Relaxed structures from a DFT study of these cases:
- an O vacancy with added NH near the interface of amorphous SiO2 on amorphous InGaZnO4 (model 2)
- an O vacancy near the interface of amorphous SiO2 on amorphous InGaZnO4 (model 2)

They can include metastable forms and reference structures, such as a clean host or a free molecule. Learned potentials proposed many of the starting structures, and made any amorphous part.

A periodic cell (Ga20HIn20NO149Si35Zn20), relaxed in r2SCAN:
246
Lattice="11 0 0 0 11 0 0 0 26.7144" pbc="T T T"
In 8.399 5.787 0.095
In 10.997 9.036 0.076
Zn 9.027 1.159 0.242
O 6.99 1.447 0.162
O 3.526 9.054 0.161
O 7.253 3.949 0.532
Zn 10.726 3.518 0.621
O 6.705 6.91 0.744
O 6.804 9.489 0.91
Zn 5.905 0.179 1.009
O 9.748 10.547 1
Ga 2.547 10.522 1.117
Zn 2.661 7.564 1.246
O 9.732 7.811 1.3
Zn 2.354 2.551 1.73
O 3.955 6.241 1.691
O 4.23 0.052 1.804
O 9.539 2.413 1.795
O 1.44 9.178 1.82
O 1.02 4.075 2.019
O 9.074 5.33 2.097
O 1.625 0.851 2.166
In 8.49 9.233 2.273
Zn 10.701 6.561 2.363
Zn 10.565 0.73 2.454
In 7.889 3.439 2.586
In 5.716 6.665 2.593
O 1.483 6.836 2.945
O 3.535 3.33 2.964
In 2.833 5.245 3.189
O 6.596 2 3.356
O 7.464 7.645 3.457
Ga 4.558 10.264 3.473
O 8.932 10.825 3.542
O 6.745 5.07 3.639
Ga 1.622 8.591 3.645
O 3.528 8.757 3.711
In 0.052 3.612 3.795
Ga 8.484 5.987 3.838
O 6.36 10.193 3.757
Zn 4.813 2.397 4.021
Zn 1.912 0.835 4.273
O 0.155 1.642 4.253
Ga 7.355 0.672 4.431
O 9.138 4.076 4.404
O 4.429 6.261 4.417
O 10.059 6.744 4.426
O 3.854 0.63 4.496
O 0.91 10.018 4.62
O 1.533 4.645 5.075
Zn 6.877 8.685 5.116
Zn 10.077 0.1 5.154
Ga 5.722 5.147 5.326
Ga 3.712 7.72 5.457
O 1.785 7.782 5.547
O 8.624 1.356 5.648
O 4.56 3.647 5.596
O 5.023 9.019 5.967
Ga 2.756 3.622 6.128
In 0.238 6.338 6.12
O 6.64 6.742 6.117
O 8.301 9.583 6.093
O 6.167 0.972 6.226
O 2.35 1.806 6.28
In 9.026 3.258 6.414
O 7.035 4.234 6.399
In 4.296 0.079 6.514
Ga 1.081 9.487 6.465
O 10.973 10.977 6.933
O 3.969 6.68 7.032
O 9.544 5.318 7.118
Zn 7.849 0.403 7.285
Zn 6.136 2.699 7.251
Ga 7.73 5.808 7.311
O 2.682 9.891 7.261
Ga 0.877 1.492 7.413
O 10.878 3.029 7.42
O 10.858 8.325 7.436
Zn 5.561 7.752 7.492
Ga 9.042 8.852 7.569
O 2.791 4.12 7.889
O 8.028 2.284 8.127
O 1.053 6.103 8.183
O 8.193 7.418 8.348
Ga 2.955 5.957 8.357
O 4.416 0.622 8.586
Zn 10.99 4.511 8.678
O 8.361 10.141 8.777
Zn 3.328 2.508 8.855
O 5.386 3.071 8.985
O 7.173 5.264 9.049
O 1.658 1.436 9.084
O 5.405 8.74 9.058
Ga 0.64 7.821 9.221
In 3.528 9.721 9.172
O 2.553 7.759 9.544
Ga 8.588 2.708 9.805
O 4.14 5.758 9.809
Ga 8.689 6.189 9.813
Ga 5.635 4.657 9.891
O 0.481 9.582 10.018
Zn 9.822 10.592 10.012
O 9.468 4.396 10.149
O 9.953 1.522 10.157
O 10.307 7.077 10.236
In 7.036 8.986 10.273
In 5.267 1.355 10.42
Ga 0.685 2 10.514
O 3.672 2.645 10.836
O 1.024 3.822 10.823
O 7.345 2.15 11.093
Ga 3.656 7.096 11.122
O 3.471 10.597 11.056
O 7.853 7.154 11.168
O 6.08 10.635 11.314
O 8.723 9.76 11.515
Ga 2.726 3.926 11.647
O 5.927 4.745 11.706
In 1.543 10.116 11.727
Zn 10.557 4.677 11.911
O 5.245 7.876 11.883
O 0.898 1.105 12.092
O 2.95 5.697 12.226
In 9.638 7.963 12.25
O 2.662 8.274 12.278
In 7.622 0.406 12.449
Zn 6.936 3.406 12.641
In 6.649 6.452 12.739
In 4.37 9.664 12.76
O 10.742 6.305 12.853
Zn 1.442 7.025 13.162
O 0.281 9.082 13.3
O 2.596 3.421 13.418
O 6.194 1.861 13.494
O 8.092 4.741 13.528
O 10.346 3.452 13.602
O 8.137 7.636 13.829
O 2.435 10.512 13.788
O 8.992 0.721 13.854
In 0.97 2.099 13.886
O 5.588 10.497 14.192
In 3.483 5.074 14.251
N 5.441 5.992 14.511
Si 1.139 9.86 14.475
Si 9.183 4.09 14.567
Si 5.615 1.012 14.761
H 6.033 5.236 14.866
O 0.178 0.069 15.018
O 2.139 6.469 15.066
O 4.169 1.577 15.246
Si 9.535 10.998 15.159
O 8.275 3.044 15.425
Si 8.171 8.127 15.368
O 8.965 9.518 15.381
O 4.054 8.135 15.533
O 1.639 2.477 15.737
O 1.477 8.909 15.73
O 9.869 4.987 15.756
Si 5.347 7.193 15.79
O 6.62 8.151 15.881
Si 2.534 7.732 16.017
O 6.606 1.149 16.054
Si 3.159 2.429 16.16
O 3.845 4.005 16.213
O 9.208 0.825 16.5
Si 7.986 1.874 16.497
O 8.907 7.227 16.471
Si 9.397 5.821 17.067
O 5.094 6.242 17.082
Si 4.619 4.746 17.488
O 2.587 7.516 17.606
O 3.161 1.938 17.688
O 5.892 3.874 17.877
O 8.193 5.085 17.866
O 7.973 2.443 18.009
O 10.537 6.134 18.17
O 0.742 0.789 18.426
Si 7.383 3.849 18.516
O 3.61 4.813 18.716
Si 2.016 1.772 18.808
Si 2.574 7.917 19.176
O 1.404 3.19 19.285
O 9.857 9.781 19.269
O 2.984 9.456 19.441
Si 10.852 0.052 19.579
Si 10.847 6.541 19.715
O 1.117 7.532 19.732
O 2.886 1.077 19.99
O 3.625 7.048 20.027
O 7.359 3.905 20.125
Si 3.779 5.461 20.201
O 9.93 1.137 20.375
O 9.687 7.426 20.442
O 0.125 5.153 20.522
Si 2.557 10.592 20.529
Si 9.288 8.989 20.617
O 0.96 10.491 20.635
Si 1.254 3.993 20.685
O 5.245 5.263 20.773
O 7.697 9.048 20.981
O 2.64 4.747 21.087
Si 6.492 4.462 21.382
Si 9.394 0.589 21.814
O 0.972 2.861 21.803
O 9.822 9.977 21.85
O 7.771 0.539 21.907
O 3.198 10.454 21.977
Si 7.242 10.013 22.238
O 5.88 3.246 22.251
O 7.353 5.478 22.26
O 5.652 9.872 22.335
O 10.034 1.513 22.97
Si 4.397 10.608 23.026
Si 0.458 2.264 23.204
O 4.864 1.11 23.373
O 9.627 4.99 23.411
O 8.821 7.408 23.377
Si 8.267 5.882 23.529
Si 5.311 2.633 23.615
O 7.847 9.736 23.726
O 1.386 1.216 24.041
O 3.96 3.374 24.188
O 0.478 3.484 24.248
O 0.946 6.012 24.289
Si 8.876 8.668 24.395
O 3.884 9.926 24.387
Si 10.783 4.901 24.512
O 6.465 2.812 24.753
O 3.22 7.359 24.815
O 10.314 9.174 24.85
O 7.557 5.635 24.928
Si 2.06 6.383 25.404
Si 4.001 8.67 25.386
O 5.586 8.338 25.458
Si 1.214 1.27 25.669
Si 3.471 3.531 25.721
O 8.164 8.18 25.8
O 2.76 4.967 25.921
O 10.236 4.919 26.06
O 10.795 1.836 26.209
O 2.39 2.368 26.259
O 1.542 10.811 26.274
Si 6.377 2.907 26.375
O 1.303 7.155 26.605
Si 6.74 8.259 26.555
O 4.771 3.184 26.671

A periodic cell (Ga20HIn20NO149Si35Zn20), relaxed in r2SCAN:
246
Lattice="11 0 0 0 11 0 0 0 26.7144" pbc="T T T"
In 8.398 5.775 0.082
In -0.001 9.04 0.077
Zn 9.024 1.165 0.243
O 6.986 1.447 0.188
O 3.54 9.062 0.169
O 7.245 3.952 0.543
Zn 10.732 3.517 0.617
O 6.707 6.903 0.737
O 6.817 9.485 0.903
Zn 5.904 0.164 1.021
O 9.748 10.556 0.999
Ga 2.546 10.53 1.117
Zn 2.667 7.581 1.255
O 9.737 7.826 1.309
Zn 2.351 2.552 1.739
O 3.953 6.243 1.685
O 4.224 0.063 1.811
O 9.541 2.421 1.793
O 1.436 9.188 1.815
O 1.02 4.085 2.021
O 9.075 5.337 2.089
O 1.62 0.854 2.172
In 8.495 9.243 2.273
Zn 10.702 6.56 2.351
Zn 10.564 0.737 2.451
In 7.891 3.445 2.589
In 5.714 6.669 2.582
O 1.478 6.845 2.944
O 3.513 3.329 2.995
In 2.822 5.252 3.178
O 6.595 2.017 3.368
O 7.458 7.653 3.447
Ga 4.548 10.264 3.479
O 8.924 10.84 3.54
O 6.743 5.081 3.631
Ga 1.603 8.603 3.638
O 3.512 8.756 3.688
O 6.355 10.207 3.737
In 0.047 3.621 3.794
Ga 8.483 6 3.825
Zn 4.81 2.395 4.025
Zn 1.904 0.847 4.278
O 0.143 1.652 4.252
Ga 7.35 0.681 4.432
O 9.136 4.09 4.403
O 4.42 6.261 4.411
O 10.052 6.759 4.422
O 3.847 0.633 4.501
O 0.901 10.029 4.617
O 1.524 4.663 5.074
Zn 6.873 8.698 5.098
Zn 10.063 0.109 5.15
Ga 5.724 5.16 5.313
Ga 3.693 7.724 5.433
O 1.77 7.794 5.543
O 4.568 3.651 5.61
O 8.616 1.372 5.654
O 5.004 9.03 5.915
Ga 2.75 3.632 6.111
In 0.228 6.351 6.116
O 6.628 6.762 6.108
O 8.289 9.6 6.079
O 6.16 0.981 6.215
O 2.321 1.825 6.258
In 9.015 3.274 6.417
O 7.043 4.263 6.384
In 4.301 0.07 6.511
Ga 1.071 9.498 6.462
O 10.958 10.983 6.924
O 3.942 6.704 7.025
O 9.545 5.338 7.12
Zn 6.11 2.73 7.199
Zn 7.835 0.435 7.289
Ga 7.735 5.843 7.297
O 2.672 9.907 7.26
Ga 0.853 1.505 7.395
O 10.855 3.043 7.436
O 10.837 8.331 7.423
Zn 5.538 7.775 7.457
Ga 9.024 8.879 7.563
O 2.773 4.127 7.874
O 7.995 2.311 8.138
O 1.04 6.12 8.206
Ga 2.94 5.951 8.339
O 8.182 7.444 8.347
O 4.388 0.689 8.567
Zn 10.957 4.53 8.694
Zn 3.296 2.508 8.832
O 8.331 10.167 8.766
O 5.385 3.136 8.936
O 5.402 8.875 8.936
O 7.17 5.289 9.024
O 1.637 1.426 9.061
Ga 0.586 7.831 9.214
In 3.51 9.784 9.176
O 2.499 7.825 9.573
Ga 8.568 2.74 9.815
O 4.13 5.816 9.791
Ga 8.64 6.209 9.835
Ga 5.62 4.711 9.853
O 0.387 9.582 9.992
Zn 9.745 10.609 10.047
O 9.918 1.533 10.138
O 9.446 4.418 10.186
In 6.976 9.037 10.233
In 5.333 1.466 10.344
O 10.26 7.086 10.256
Ga 0.657 1.983 10.485
O 3.692 2.688 10.794
O 1.013 3.799 10.804
O 7.349 2.215 11.142
Ga 3.52 7.154 11.098
O 3.36 10.607 11.062
O 7.766 7.187 11.172
O 6.03 10.724 11.234
O 8.64 9.749 11.538
Ga 2.717 3.938 11.62
O 6.007 4.798 11.658
O 5.135 8.052 11.669
In 1.447 10.067 11.702
O 0.843 1.064 12.041
Zn 10.612 4.622 11.954
O 2.88 5.715 12.169
In 9.598 7.935 12.245
O 2.609 8.295 12.38
In 7.525 0.408 12.477
In 6.351 6.634 12.64
Zn 6.904 3.503 12.692
In 4.271 9.737 12.752
O 10.721 6.269 12.867
Zn 1.438 6.948 13.245
O 0.207 9.096 13.259
O 2.687 3.402 13.382
O 6.223 1.973 13.555
O 10.54 3.299 13.666
O 8.335 4.582 13.806
H 8.372 5.578 13.847
O 8.182 7.243 13.837
O 2.287 10.637 13.819
In 1.214 1.917 13.861
O 8.783 0.498 14
O 5.604 10.579 14.072
In 3.588 5.051 14.226
N 5.363 6.1 14.357
Si 1.04 9.838 14.477
Si 5.608 1.061 14.754
Si 9.501 3.835 14.781
O 2.183 6.423 15.082
O 0.056 10.984 15.092
O 4.13 1.528 15.22
Si 9.434 10.745 15.229
O 9.093 9.171 15.304
Si 8.158 7.865 15.353
O 8.62 2.774 15.604
Si 5.313 7.182 15.643
O 4.036 8.22 15.582
O 1.675 2.469 15.733
O 6.613 8.144 15.745
O 1.435 8.836 15.66
O 10.129 4.839 15.896
Si 2.542 7.717 16.01
O 6.548 1.18 16.072
Si 3.192 2.424 16.178
O 3.926 3.954 16.202
O 8.718 6.886 16.488
O 8.999 0.395 16.642
Si 7.998 1.655 16.601
O 5.072 6.261 16.98
Si 9.526 5.674 17.162
Si 4.744 4.748 17.417
O 2.521 7.527 17.605
O 3.193 1.91 17.695
O 6.085 3.955 17.764
O 7.925 2.223 18.107
O 8.537 4.787 18.068
O 10.627 6.27 18.179
O 0.76 0.793 18.427
Si 7.468 3.697 18.567
O 3.777 4.739 18.69
Si 2.042 1.767 18.812
Si 2.616 7.921 19.168
O 1.435 3.194 19.271
O 9.878 9.779 19.286
O 3.032 9.459 19.442
Si 10.875 0.05 19.581
Si 10.912 6.582 19.753
O 1.197 7.547 19.83
O 3.713 7.032 19.932
O 2.901 1.079 20.004
Si 3.86 5.45 20.146
O 7.313 3.76 20.164
O 9.96 1.142 20.379
O 0.159 5.158 20.51
O 9.74 7.443 20.488
Si 2.583 10.585 20.528
Si 9.32 9.001 20.643
O 0.986 10.481 20.628
Si 1.3 4.009 20.666
O 5.296 5.284 20.799
O 2.69 4.77 21.024
O 7.728 9.059 21.002
Si 6.499 4.419 21.4
Si 9.424 0.606 21.823
O 1.028 2.892 21.806
O 7.801 0.553 21.929
O 9.853 9.996 21.871
O 3.215 10.445 21.98
O 7.411 5.42 22.243
O 5.844 3.245 22.287
O 5.676 9.893 22.348
Si 7.267 10.027 22.253
O 10.07 1.547 22.962
Si 4.405 10.603 23.035
Si 0.499 2.286 23.199
O 4.846 1.106 23.409
O 9.666 4.989 23.412
O 8.822 7.397 23.37
Si 8.294 5.861 23.518
Si 5.289 2.629 23.648
O 7.866 9.735 23.74
O 1.409 1.225 24.044
O 3.943 3.373 24.22
O 0.52 3.494 24.259
O 0.966 6.023 24.301
Si 8.888 8.653 24.394
O 3.883 9.911 24.387
Si 10.812 4.905 24.519
O 6.449 2.805 24.779
O 3.241 7.346 24.841
O 10.328 9.152 24.849
O 7.573 5.608 24.913
Si 2.07 6.385 25.425
Si 4.014 8.667 25.395
O 5.599 8.342 25.456
Si 1.214 1.273 25.67
Si 3.462 3.532 25.752
O 8.177 8.157 25.798
O 2.753 4.966 25.957
O 10.25 4.922 26.063
O 10.79 1.836 26.201
O 2.382 2.367 26.284
O 1.541 10.813 26.275
Si 6.366 2.902 26.399
O 1.307 7.163 26.618
Si 6.753 8.253 26.551
O 4.762 3.182 26.703

A periodic cell (Ga20HIn20NO149Si35Zn20), relaxed in r2SCAN:
246
Lattice="11 0 0 0 11 0 0 0 26.7144" pbc="T T T"
In 8.4 5.752 0.047
In 0.021 9.045 0.067
Zn 9.041 1.167 0.234
O 7.003 1.434 0.204
O 3.562 9.07 0.162
O 7.255 3.942 0.534
Zn 10.752 3.517 0.607
O 6.716 6.886 0.717
O 6.854 9.471 0.894
Zn 5.923 0.137 1.018
O 9.774 10.563 0.989
Ga 2.564 10.54 1.107
Zn 2.689 7.593 1.254
O 9.77 7.843 1.313
Zn 2.366 2.564 1.734
O 3.974 6.254 1.684
O 4.242 0.066 1.806
O 9.559 2.428 1.78
O 1.46 9.197 1.811
O 1.033 4.097 2.012
O 9.086 5.346 2.067
O 1.64 0.863 2.163
Zn 10.73 6.554 2.327
In 8.528 9.251 2.27
Zn 10.585 0.75 2.441
In 7.914 3.454 2.582
In 5.738 6.677 2.574
O 1.498 6.854 2.94
O 3.521 3.337 3
In 2.846 5.266 3.178
O 6.614 2.035 3.369
O 7.478 7.663 3.435
Ga 4.563 10.276 3.478
O 8.944 10.859 3.527
O 6.765 5.093 3.629
Ga 1.621 8.612 3.635
O 3.529 8.768 3.693
O 6.373 10.22 3.73
In 0.074 3.635 3.793
Ga 8.507 6.013 3.808
Zn 4.829 2.409 4.025
O 0.163 1.664 4.243
Zn 1.926 0.861 4.27
Ga 7.372 0.693 4.42
O 9.158 4.103 4.392
O 4.441 6.276 4.411
O 10.076 6.763 4.411
O 3.869 0.645 4.5
O 0.915 10.041 4.61
Zn 10.082 0.123 5.143
O 1.546 4.681 5.071
Zn 6.89 8.706 5.088
Ga 5.745 5.177 5.311
Ga 3.714 7.739 5.436
O 1.79 7.808 5.54
O 8.634 1.389 5.644
O 4.591 3.667 5.606
O 5.027 9.047 5.919
O 8.324 9.604 6.045
Ga 2.775 3.649 6.103
In 0.248 6.367 6.111
O 6.642 6.784 6.11
O 6.177 1 6.223
O 2.343 1.843 6.239
In 9.03 3.298 6.404
O 7.055 4.282 6.391
In 4.322 0.085 6.513
Ga 1.087 9.517 6.455
O 10.982 0.01 6.921
O 3.965 6.728 7.033
O 9.554 5.368 7.127
Zn 6.129 2.746 7.224
Zn 7.856 0.461 7.275
Ga 7.74 5.862 7.305
O 2.69 9.918 7.25
Ga 0.878 1.539 7.376
O 10.881 3.081 7.409
O 10.858 8.351 7.42
Zn 5.555 7.806 7.469
Ga 9.043 8.886 7.534
O 2.813 4.143 7.865
O 8.014 2.343 8.118
O 1.065 6.14 8.198
Ga 2.965 5.965 8.342
O 8.181 7.479 8.351
O 4.4 0.685 8.579
Zn 10.963 4.562 8.684
O 8.368 10.194 8.727
Zn 3.343 2.542 8.843
O 1.672 1.478 9.039
O 5.424 3.106 8.987
O 7.175 5.316 9.033
O 5.407 8.89 8.967
Ga 0.621 7.854 9.216
In 3.491 9.793 9.178
O 2.541 7.817 9.57
Ga 8.578 2.758 9.797
O 4.134 5.784 9.809
Ga 8.664 6.234 9.836
Ga 5.642 4.705 9.874
O 0.504 9.625 9.971
Zn 9.845 10.627 9.953
O 9.946 1.561 10.055
O 9.449 4.437 10.184
O 10.279 7.131 10.242
In 7.042 9.046 10.197
In 5.285 1.396 10.403
Ga 0.668 2.046 10.438
O 3.703 2.716 10.826
O 1.02 3.86 10.784
O 7.389 2.169 11.133
Ga 3.556 7.162 11.1
O 3.409 10.673 11.064
O 7.797 7.214 11.167
O 6.078 10.675 11.306
O 8.739 9.8 11.447
Ga 2.719 3.996 11.61
O 6.053 4.797 11.679
O 5.174 7.978 11.693
In 1.478 10.145 11.748
O 0.796 1.13 11.993
Zn 10.602 4.649 11.961
O 2.901 5.767 12.187
In 9.596 7.97 12.268
In 7.676 0.404 12.436
O 2.638 8.373 12.371
Zn 6.808 3.396 12.659
In 6.449 6.622 12.697
In 4.383 9.71 12.672
O 10.726 6.298 12.855
Zn 1.434 7.018 13.218
O 0.185 9.127 13.266
O 2.632 3.482 13.375
O 6.26 1.812 13.515
O 10.379 3.264 13.597
In 1.211 1.954 13.825
O 8.127 7.504 13.812
O 2.095 10.822 13.856
O 8.102 4.426 14.01
In 3.598 5.097 14.238
O 5.378 10.507 14.221
O 8.457 10.966 14.202
N 5.463 6.031 14.44
Si 0.933 9.912 14.516
H 7.456 4.871 14.595
Si 5.542 1.014 14.755
Si 9.421 3.702 14.823
O 2.163 6.457 15.034
O 4.111 1.686 15.133
O 10.879 10.938 15.204
Si 8.14 7.783 15.414
Si 9.317 10.512 15.446
O 4.045 8.189 15.539
O 1.468 8.895 15.628
O 1.62 2.521 15.708
O 8.693 2.533 15.656
Si 5.325 7.175 15.694
O 9.244 8.916 15.709
O 6.615 8.138 15.846
O 10.131 4.663 15.923
Si 2.537 7.745 15.965
O 6.444 1.172 16.094
Si 3.141 2.475 16.149
O 3.833 4.021 16.257
O 8.496 6.525 16.357
Si 7.906 1.529 16.67
O 8.815 0.212 16.811
O 4.992 6.298 17.041
Si 9.494 5.539 17.145
Si 4.769 4.753 17.422
O 6.189 4.019 17.515
O 3.162 1.867 17.632
O 2.482 7.531 17.555
O 10.542 6.323 18.093
O 7.797 2.147 18.156
O 8.646 4.628 18.163
O 0.738 0.776 18.414
Si 7.415 3.664 18.526
Si 2.034 1.741 18.773
O 4.006 4.609 18.82
Si 2.584 7.899 19.12
O 1.449 3.181 19.225
O 9.876 9.762 19.286
O 3.004 9.43 19.422
Si 10.864 0.038 19.578
Si 10.862 6.57 19.68
O 3.692 6.997 19.846
O 1.166 7.509 19.775
O 2.902 1.055 19.959
O 7.052 3.823 20.074
Si 3.859 5.446 20.203
O 9.947 1.127 20.378
O 0.095 5.124 20.399
O 9.716 7.425 20.459
Si 2.579 10.569 20.503
Si 1.254 4 20.61
Si 9.312 8.985 20.636
O 0.982 10.482 20.625
O 2.612 4.798 20.989
O 7.722 9.047 21.003
O 5.184 5.386 21.081
Si 6.434 4.447 21.429
Si 9.425 0.588 21.826
O 0.989 2.891 21.764
O 7.803 0.537 21.943
O 9.851 9.976 21.868
O 3.225 10.439 21.95
O 7.485 5.372 22.192
O 5.87 3.218 22.303
Si 7.268 10.011 22.26
O 5.679 9.879 22.354
O 10.077 1.531 22.961
Si 4.4 10.59 23.023
Si 0.505 2.281 23.176
O 8.838 7.382 23.348
O 4.835 1.091 23.411
O 9.716 4.989 23.388
Si 8.33 5.837 23.483
Si 5.297 2.606 23.656
O 7.872 9.71 23.744
O 1.421 1.222 24.022
O 3.96 3.369 24.224
O 0.553 3.488 24.238
O 1.002 6.018 24.302
Si 8.905 8.629 24.382
O 3.868 9.889 24.366
Si 10.847 4.9 24.507
O 6.456 2.767 24.789
O 10.341 9.135 24.84
O 7.595 5.57 24.869
O 3.278 7.327 24.856
Si 2.098 6.377 25.435
O 5.625 8.364 25.448
Si 4.034 8.664 25.39
Si 1.225 1.272 25.65
Si 3.477 3.522 25.755
O 8.199 8.114 25.786
O 10.269 4.916 26.045
O 2.77 4.955 25.973
O 10.803 1.838 26.182
O 2.393 2.359 26.275
O 1.553 10.814 26.263
Si 6.375 2.881 26.406
Si 6.777 8.242 26.541
O 1.329 7.161 26.62
O 4.772 3.166 26.711

A periodic cell (Ga20HIn20NO149Si35Zn20), relaxed in HSE06:
246
Lattice="11 0 0 0 11 0 0 0 26.7144" pbc="T T T"
O 6.953 1.398 0.135
In 8.343 5.687 0.051
In 0.003 9.043 0.083
O 3.538 9.069 0.131
Zn 9.011 1.145 0.211
O 7.228 3.891 0.525
Zn 10.706 3.511 0.624
O 6.721 6.867 0.732
Zn 5.88 0.095 0.948
O 6.825 9.437 0.911
O 9.752 10.556 0.987
Ga 2.548 10.54 1.111
Zn 2.685 7.583 1.232
O 9.787 7.864 1.353
O 9.494 2.396 1.749
Zn 2.334 2.586 1.735
O 3.983 6.273 1.713
O 4.233 0.031 1.806
O 1.47 9.186 1.812
O 0.978 4.083 2.032
O 9.053 5.333 2.055
O 1.637 0.869 2.157
Zn 10.727 6.539 2.334
In 8.518 9.24 2.272
Zn 10.56 0.759 2.431
In 7.9 3.433 2.593
In 5.746 6.668 2.594
O 1.508 6.845 2.942
O 3.511 3.361 2.98
In 2.866 5.283 3.206
O 6.601 2.032 3.39
O 7.474 7.651 3.45
Ga 4.556 10.282 3.488
O 8.927 10.829 3.535
O 6.762 5.083 3.64
Ga 1.637 8.601 3.639
O 3.532 8.777 3.733
In 0.089 3.638 3.841
Ga 8.5 5.991 3.8
O 6.353 10.207 3.774
Zn 4.803 2.417 4.026
O 0.154 1.659 4.224
Zn 1.909 0.839 4.27
Ga 7.359 0.678 4.421
O 9.153 4.065 4.374
O 4.448 6.283 4.423
O 10.082 6.704 4.403
O 3.856 0.642 4.515
O 0.919 10.023 4.616
Zn 10.084 0.121 5.142
O 1.548 4.672 5.086
Zn 6.882 8.695 5.117
Ga 5.74 5.163 5.325
Ga 3.716 7.736 5.463
O 1.786 7.799 5.545
O 8.617 1.357 5.643
O 4.566 3.681 5.593
O 5.028 9.029 5.978
Ga 2.771 3.649 6.139
In 0.248 6.368 6.109
O 6.634 6.741 6.132
O 8.307 9.585 6.099
O 6.162 0.98 6.252
O 2.339 1.845 6.272
In 9.011 3.258 6.388
O 7.049 4.241 6.398
In 4.311 0.078 6.528
Ga 1.095 9.508 6.464
O 10.997 0 6.915
O 3.947 6.708 7.042
O 9.547 5.329 7.083
Zn 7.851 0.406 7.281
Zn 6.15 2.711 7.264
Ga 7.739 5.814 7.31
O 2.694 9.905 7.271
Ga 0.877 1.522 7.406
O 10.854 3.04 7.383
O 10.867 8.35 7.436
Zn 5.549 7.755 7.501
Ga 9.049 8.856 7.57
O 2.805 4.144 7.895
O 8.04 2.294 8.129
O 1.039 6.117 8.172
O 8.212 7.416 8.333
Ga 2.943 5.978 8.367
O 4.406 0.632 8.6
Zn 10.915 4.55 8.608
O 8.366 10.138 8.777
Zn 3.317 2.533 8.878
O 5.394 3.091 8.996
O 7.165 5.291 9.046
O 1.637 1.486 9.083
O 5.413 8.757 9.064
Ga 0.629 7.835 9.226
In 3.538 9.722 9.179
O 2.538 7.762 9.549
Ga 8.593 2.714 9.808
O 4.138 5.779 9.815
Ga 8.671 6.215 9.82
Ga 5.633 4.681 9.895
O 0.471 9.589 10.031
Zn 9.813 10.599 10.027
O 9.464 4.412 10.131
O 9.95 1.53 10.175
O 10.286 7.103 10.235
In 7.037 9.022 10.268
In 5.288 1.381 10.4
Ga 0.679 2 10.537
O 3.699 2.656 10.852
O 1.027 3.797 10.902
O 7.353 2.161 11.1
Ga 3.63 7.089 11.139
O 3.444 10.561 11.062
O 7.827 7.183 11.166
O 6.077 10.664 11.29
O 8.703 9.768 11.521
Ga 2.729 3.903 11.685
O 5.956 4.767 11.704
In 1.525 10.101 11.738
Zn 10.551 4.672 11.923
O 5.207 7.881 11.904
O 0.903 1.095 12.109
O 2.956 5.678 12.244
In 9.614 7.971 12.254
O 2.629 8.257 12.285
In 7.6 0.412 12.452
Zn 6.933 3.413 12.653
In 6.619 6.479 12.736
O 10.715 6.316 12.837
In 4.335 9.658 12.761
Zn 1.417 7.014 13.18
O 0.263 9.077 13.302
O 6.201 1.857 13.504
O 2.615 3.415 13.457
O 10.339 3.425 13.616
O 8.081 4.71 13.589
O 8.114 7.629 13.828
O 2.417 10.49 13.794
O 8.934 0.638 13.895
In 0.977 2.102 13.892
O 5.557 10.498 14.166
In 3.486 5.079 14.266
N 5.434 5.996 14.511
Si 1.119 9.847 14.479
Si 9.184 4.048 14.597
Si 5.609 1.001 14.756
H 6.04 5.251 14.859
O 0.158 0.049 15.025
O 2.138 6.463 15.069
O 4.173 1.577 15.247
Si 9.521 10.938 15.186
Si 8.157 8.086 15.377
O 9.01 9.439 15.421
O 8.311 2.987 15.465
O 4.044 8.128 15.54
O 1.644 2.446 15.742
O 1.464 8.892 15.727
O 9.892 4.942 15.775
Si 5.339 7.192 15.792
O 6.605 8.157 15.877
Si 2.526 7.725 16.019
O 6.596 1.112 16.05
Si 3.163 2.42 16.162
O 3.839 3.999 16.221
O 9.18 0.747 16.533
Si 7.977 1.813 16.514
O 8.834 7.136 16.469
Si 9.406 5.773 17.078
O 5.092 6.234 17.077
Si 4.633 4.736 17.483
O 2.58 7.503 17.602
O 3.173 1.929 17.687
O 5.918 3.874 17.836
O 8.256 5.003 17.913
O 7.939 2.371 18.028
O 10.547 6.152 18.156
O 0.76 0.785 18.429
Si 7.386 3.794 18.519
O 3.65 4.795 18.728
Si 2.034 1.762 18.809
Si 2.583 7.907 19.169
O 1.429 3.179 19.29
O 9.877 9.777 19.261
O 2.993 9.444 19.422
Si 10.87 0.044 19.575
Si 10.859 6.539 19.703
O 1.133 7.519 19.733
O 2.905 1.06 19.984
O 3.64 7.044 20.012
O 7.321 3.855 20.122
Si 3.792 5.46 20.203
O 9.947 1.128 20.367
O 9.707 7.427 20.432
O 0.132 5.144 20.497
Si 2.573 10.575 20.514
Si 9.308 8.987 20.603
O 0.978 10.482 20.627
Si 1.264 3.994 20.677
O 5.246 5.271 20.8
O 7.72 9.045 20.967
O 2.642 4.758 21.079
Si 6.488 4.446 21.379
Si 9.413 0.582 21.804
O 0.981 2.873 21.802
O 9.839 9.972 21.836
O 7.795 0.528 21.906
O 3.222 10.419 21.954
O 7.384 5.457 22.224
Si 7.273 10.001 22.23
O 5.875 3.244 22.258
O 5.684 9.869 22.319
O 10.049 1.51 22.954
Si 4.419 10.589 23
Si 0.464 2.268 23.197
O 4.855 1.098 23.345
O 9.638 4.984 23.405
O 8.827 7.388 23.369
Si 8.274 5.865 23.503
Si 5.298 2.616 23.606
O 7.871 9.714 23.716
O 1.389 1.223 24.036
O 3.951 3.354 24.178
O 0.477 3.482 24.244
O 0.949 6.005 24.296
Si 8.889 8.641 24.392
O 3.923 9.904 24.361
Si 10.785 4.897 24.51
O 6.445 2.779 24.748
O 3.229 7.354 24.8
O 7.538 5.604 24.883
O 10.319 9.143 24.861
Si 2.072 6.383 25.396
Si 4.018 8.658 25.37
O 5.597 8.31 25.466
Si 1.21 1.282 25.662
Si 3.465 3.526 25.707
O 8.177 8.14 25.79
O 2.783 4.972 25.907
O 10.219 4.912 26.047
O 10.79 1.836 26.193
O 2.373 2.386 26.252
O 1.548 10.829 26.27
Si 6.349 2.857 26.366
Si 6.76 8.215 26.55
O 1.326 7.154 26.599
O 4.753 3.16 26.659
